Relaxed structures from a DFT study of an ordered monolayer of the thiol C4H10S (R-SH → RS* + H*, R = butyl, H* on a surface anion) on bare monoclinic HfO2(-111)

They can include metastable forms, forms that only their symmetry keeps from distorting, and reference structures, such as a clean host or a free molecule. Many lattices were held, and may come from another functional. Learned potentials proposed many of the starting structures, and made any amorphous part.

A slab (8 C, 20 H, 12 Hf, 24 O and 2 S atoms), relaxed in rev-vdW-DF2 with the first 12 atoms held:
66
Lattice="6.2653 3.6776 0 -5.6051 3.6776 0 0 0 36" pbc="T T F"
O -3.946 3.174 1
O 4.985 4.093 1.448
O -1.22 4.177 1.553
Hf -2.428 2.306 1.904
O 2.559 4.306 1.949
O 1.771 1.988 2.135
Hf 3.791 2.556 2.16
Hf 0.645 3.773 2.445
Hf -5.026 3.994 2.425
O 0.221 5.776 2.943
O -0.571 2.208 3.154
O -3.358 3.061 3.492
O 3.723 2.883 4.131
O 1.028 3.841 4.502
O 0.233 0.272 4.731
Hf -0.114 5.701 5.036
Hf -0.285 2.246 5.302
O -1.38 4.101 5.265
O -2.23 1.675 5.538
Hf -3.343 3.492 5.491
Hf 2.76 3.787 5.746
O 1.788 1.812 6.064
O 1.619 5.605 6.269
O 4.523 2.944 6.602
O -0.265 2.596 7.346
O -3.032 3.535 7.668
O 2.413 3.667 7.836
Hf 1.466 1.694 8.212
Hf 2.021 5.625 8.497
Hf 4.497 3.214 8.562
O -5.353 3.765 8.681
O 0.031 5.07 8.651
Hf -1.266 3.498 8.913
O -2.22 1.526 9.12
O -2.352 5.379 9.27
O 0.473 2.599 9.852
H 0.966 3.255 10.414
S 1.908 5.248 11.065
H -0.416 5.907 11.231
H -3.795 4.734 11.54
H 0.684 7.289 11.46
H -2.664 2.569 11.611
S -1.682 3.579 11.709
C 0.514 6.233 11.732
H 3.158 2.162 11.776
C -2.886 4.897 12.138
C 0.388 6.079 13.248
H 0.612 2.494 13.313
H 2.063 3.45 13.538
H 4.158 3.542 13.457
H -0.046 5.09 13.48
H -0.642 0.814 13.647
C -3.201 4.995 13.626
H 1.401 6.072 13.691
C 1.54 2.552 13.91
C 5.17 3.515 13.896
H -3.717 4.081 13.968
H -2.263 5.05 14.205
C 1.197 2.729 15.388
C 5.084 3.36 15.414
H 0.58 3.629 15.547
H -1.004 6.087 15.694
H 0.635 1.867 15.778
H 4.508 4.177 15.875
H 0.484 7.036 15.866
H 2.107 2.838 15.999

A slab (8 C, 20 H, 12 Hf, 24 O and 2 S atoms), relaxed in rev-vdW-DF2 with the first 12 atoms held:
66
Lattice="6.2653 3.6776 0 -5.6051 3.6776 0 0 0 36" pbc="T T F"
O -3.946 3.174 1
O 4.985 4.093 1.448
O -1.22 4.177 1.553
Hf -2.428 2.306 1.904
O 2.559 4.306 1.949
O 1.771 1.988 2.135
Hf 3.791 2.556 2.16
Hf 0.645 3.773 2.445
Hf -5.026 3.994 2.425
O 0.221 5.776 2.943
O -0.571 2.208 3.154
O -3.358 3.061 3.492
O 3.732 2.885 4.132
O 1.034 3.857 4.51
O 0.227 0.27 4.743
Hf -0.125 5.713 5.046
O -1.389 4.104 5.218
Hf -0.288 2.263 5.315
Hf -3.33 3.516 5.477
O -2.232 1.677 5.559
Hf 2.795 3.756 5.75
O 1.77 1.827 6.03
O 1.621 5.598 6.275
O 4.518 2.888 6.653
O -0.276 2.664 7.356
O -3.047 3.576 7.617
O 2.394 3.66 7.828
Hf 1.442 1.706 8.181
Hf 1.957 5.655 8.317
O -5.385 3.778 8.604
Hf 4.438 3.251 8.705
O 0.076 5.098 8.864
Hf -1.308 3.533 8.996
O -2.433 1.602 9.164
O -2.397 5.356 9.252
O 0.459 2.553 9.831
H 0.297 2.067 10.664
S 4.96 3.316 11.373
H -3.526 4.84 11.506
S -1.471 3.577 11.617
H 3.169 4.838 11.573
H -0.856 5.601 11.581
H -3.85 3.133 11.868
H 2.608 3.177 11.899
C 3.397 3.912 12.122
C -3.186 3.983 12.112
H 0.492 1.784 13.451
C 3.521 4.188 13.615
C -3.285 4.306 13.604
H 1.746 5.422 13.718
H -2.026 1.336 13.764
H -5.366 3.76 13.802
H -2.624 5.159 13.833
C 0.888 0.94 14.047
H 3.946 3.307 14.132
H 1.453 3.723 14.06
H -2.887 3.456 14.185
C 2.17 4.545 14.238
C 0.773 1.258 15.537
C 2.281 4.826 15.735
H -0.263 1.519 15.811
H 1.415 2.106 15.82
H 2.968 5.666 15.932
H -4.532 4.073 16.153
H 1.304 5.08 16.174
H 2.676 3.95 16.275

A slab (8 C, 20 H, 12 Hf, 24 O and 2 S atoms), relaxed in rev-vdW-DF2 with the first 12 atoms held:
66
Lattice="6.2653 3.6776 0 -5.6051 3.6776 0 0 0 36" pbc="T T F"
O -3.946 3.174 1
O 4.985 4.093 1.448
O -1.22 4.177 1.553
Hf -2.428 2.306 1.904
O 2.559 4.306 1.949
O 1.771 1.988 2.135
Hf 3.791 2.556 2.16
Hf 0.645 3.773 2.445
Hf -5.026 3.994 2.425
O 0.221 5.776 2.943
O -0.571 2.208 3.154
O -3.358 3.061 3.492
O 3.731 2.898 4.134
O 1.039 3.859 4.509
O 0.228 0.269 4.74
Hf -0.117 5.704 5.043
O -1.394 4.102 5.196
Hf -0.291 2.263 5.299
Hf -3.342 3.506 5.481
O -2.226 1.672 5.564
Hf 2.773 3.777 5.767
O 1.769 1.825 6.048
O 1.622 5.609 6.309
O 4.499 2.859 6.634
O -0.242 2.736 7.319
O -3.013 3.582 7.602
O 2.387 3.674 7.853
Hf 1.464 1.734 8.184
Hf 2.045 5.681 8.443
O -5.364 3.796 8.526
Hf 4.514 3.21 8.619
O -2.195 1.501 8.949
Hf -1.313 3.521 8.903
O 0.136 5.078 8.92
O -2.355 5.37 9.222
O 0.355 2.543 9.882
H 0.086 1.814 10.473
S -3.102 2.924 10.87
H 2.417 1.585 11.485
H 0.722 6.339 11.522
S -0.638 6.376 11.474
H 0.908 0.764 11.931
C -3.599 4.341 11.925
H -1.169 1.241 12.476
H 3.552 4.118 12.691
C 4.642 3.956 12.76
C -3.111 4.135 13.356
H -2.006 4.07 13.352
H -3.473 3.157 13.727
H 2.452 2.531 13.984
C 5.049 3.529 14.164
H 0.542 7.106 14.221
C 2.042 1.56 14.315
H 0.945 1.672 14.262
H -0.963 6.205 14.381
H -1.323 1.862 14.961
H 3.456 4.608 15.146
C 4.558 4.533 15.213
H -2.05 4.845 15.84
C -3.145 4.949 15.757
H -3.585 4.002 16.11
H 2.144 2.07 16.447
C 4.966 4.168 16.639
H -0.205 0.443 16.74
H 4.561 3.186 16.93
H -1.669 1.232 17.364

A slab (4 C, 10 H, 12 Hf, 24 O and 1 S atoms), relaxed in rev-vdW-DF2 with the first 12 atoms held:
51
Lattice="6.2653 3.6776 0 -5.6051 3.6776 0 0 0 36" pbc="T T F"
O -3.946 3.174 1
O 4.985 4.093 1.448
O -1.22 4.177 1.553
Hf -2.428 2.306 1.904
O 2.559 4.306 1.949
O 1.771 1.988 2.135
Hf 3.791 2.556 2.16
Hf 0.645 3.773 2.445
Hf -5.026 3.994 2.425
O 0.221 5.776 2.943
O -0.571 2.208 3.154
O -3.358 3.061 3.492
O 3.732 2.903 4.131
O 1.039 3.856 4.505
O 0.228 0.274 4.742
Hf -0.107 5.7 5.029
O -1.389 4.101 5.194
Hf -0.291 2.265 5.31
Hf -3.342 3.508 5.486
O -2.219 1.671 5.575
Hf 2.762 3.786 5.757
O 1.77 1.829 6.056
O 1.626 5.612 6.289
O 4.487 2.842 6.613
O -0.23 2.754 7.338
O -2.985 3.599 7.613
O 2.403 3.681 7.852
Hf 1.479 1.738 8.198
O -5.356 3.804 8.458
Hf 2.062 5.687 8.468
Hf 4.53 3.203 8.554
O -2.132 1.496 8.899
Hf -1.31 3.511 8.932
O 0.135 5.114 8.964
O -2.343 5.394 9.288
O 0.391 2.563 9.887
H 0.893 3.145 10.49
S -3.229 2.732 10.816
H 5.77 3.695 10.96
H 1.623 1.255 11.469
H -1.692 5.705 11.736
C -4.157 3.923 11.862
H 0.755 5.156 12.027
C 0.616 7.309 11.971
H -0.521 0.769 12.547
C 0.286 5.966 12.616
C -1.216 5.72 12.732
H -3.694 3.869 12.862
H -1.43 4.753 13.213
H 3.9 2.835 13.323
H 0.755 5.925 13.617

A slab (4 C, 10 H, 12 Hf, 24 O and 1 S atoms), relaxed in rev-vdW-DF2 with the first 12 atoms held:
51
Lattice="6.2653 3.6776 0 -5.6051 3.6776 0 0 0 36" pbc="T T F"
O -3.946 3.174 1
O 4.985 4.093 1.448
O -1.22 4.177 1.553
Hf -2.428 2.306 1.904
O 2.559 4.306 1.949
O 1.771 1.988 2.135
Hf 3.791 2.556 2.16
Hf 0.645 3.773 2.445
Hf -5.026 3.994 2.425
O 0.221 5.776 2.943
O -0.571 2.208 3.154
O -3.358 3.061 3.492
O 3.724 2.895 4.135
O 1.031 3.836 4.5
O 0.235 0.274 4.73
Hf -0.117 5.7 5.043
O -1.384 4.102 5.249
Hf -0.279 2.244 5.277
Hf -3.348 3.492 5.493
O -2.219 1.677 5.556
Hf 2.761 3.79 5.763
O 1.786 1.815 6.081
O 1.621 5.6 6.259
O 4.513 2.929 6.619
O -0.229 2.662 7.312
O -3.033 3.554 7.65
O 2.429 3.673 7.872
Hf 1.49 1.706 8.241
Hf 2.025 5.654 8.536
Hf 4.496 3.216 8.587
O -5.365 3.806 8.637
O 0.044 5.099 8.656
Hf -1.239 3.483 8.816
O -2.167 1.562 9.084
O -2.342 5.335 9.324
O 0.433 2.678 9.87
H 0.99 3.336 10.373
S 2.066 5.388 11.041
H -0.344 5.826 11.154
H 0.097 0.72 11.353
C 0.521 5.98 11.831
C -0.023 0.089 12.251
H -1.136 2.656 12.432
H 4.107 4.049 12.512
H 0.34 5.337 12.71
H -4.701 3.894 12.84
C 5.042 4.253 13.065
C -1.144 2.072 13.368
H -0.223 2.318 13.925
H -2.005 2.412 13.963
H 4.98 3.68 14.008

A slab (4 C, 10 H, 12 Hf, 24 O and 1 S atoms), relaxed in rev-vdW-DF2 with the first 12 atoms held:
51
Lattice="6.2653 3.6776 0 -5.6051 3.6776 0 0 0 36" pbc="T T F"
O -3.946 3.174 1
O 4.985 4.093 1.448
O -1.22 4.177 1.553
Hf -2.428 2.306 1.904
O 2.559 4.306 1.949
O 1.771 1.988 2.135
Hf 3.791 2.556 2.16
Hf 0.645 3.773 2.445
Hf -5.026 3.994 2.425
O 0.221 5.776 2.943
O -0.571 2.208 3.154
O -3.358 3.061 3.492
O 3.731 2.901 4.131
O 1.038 3.854 4.504
O 0.228 0.275 4.741
Hf -0.107 5.701 5.028
O -1.389 4.101 5.199
Hf -0.291 2.264 5.31
Hf -3.343 3.507 5.487
O -2.22 1.672 5.575
Hf 2.761 3.787 5.757
O 1.77 1.828 6.058
O 1.624 5.613 6.287
O 4.492 2.851 6.609
O -0.231 2.749 7.342
O -2.988 3.593 7.617
O 2.406 3.682 7.849
Hf 1.482 1.736 8.201
Hf 4.533 3.204 8.549
O -5.353 3.8 8.483
Hf 2.062 5.681 8.479
O -2.13 1.495 8.919
Hf -1.308 3.509 8.931
O 0.13 5.113 8.955
O -2.339 5.396 9.281
O 0.393 2.561 9.88
H 0.893 3.064 10.549
S -3.281 2.726 10.827
H 0.466 0.569 11.201
H 2.565 1.898 11.637
C -4.325 3.857 11.831
C 2.068 1.333 12.446
H -4.774 3.232 12.622
H 0.297 2.562 12.682
H 2.309 4.106 12.873
H -2.723 4.609 13.079
C 1.186 2.273 13.276
C 1.934 3.526 13.734
H 0.79 1.727 14.151
H 1.288 4.188 14.331
H 2.806 3.262 14.355
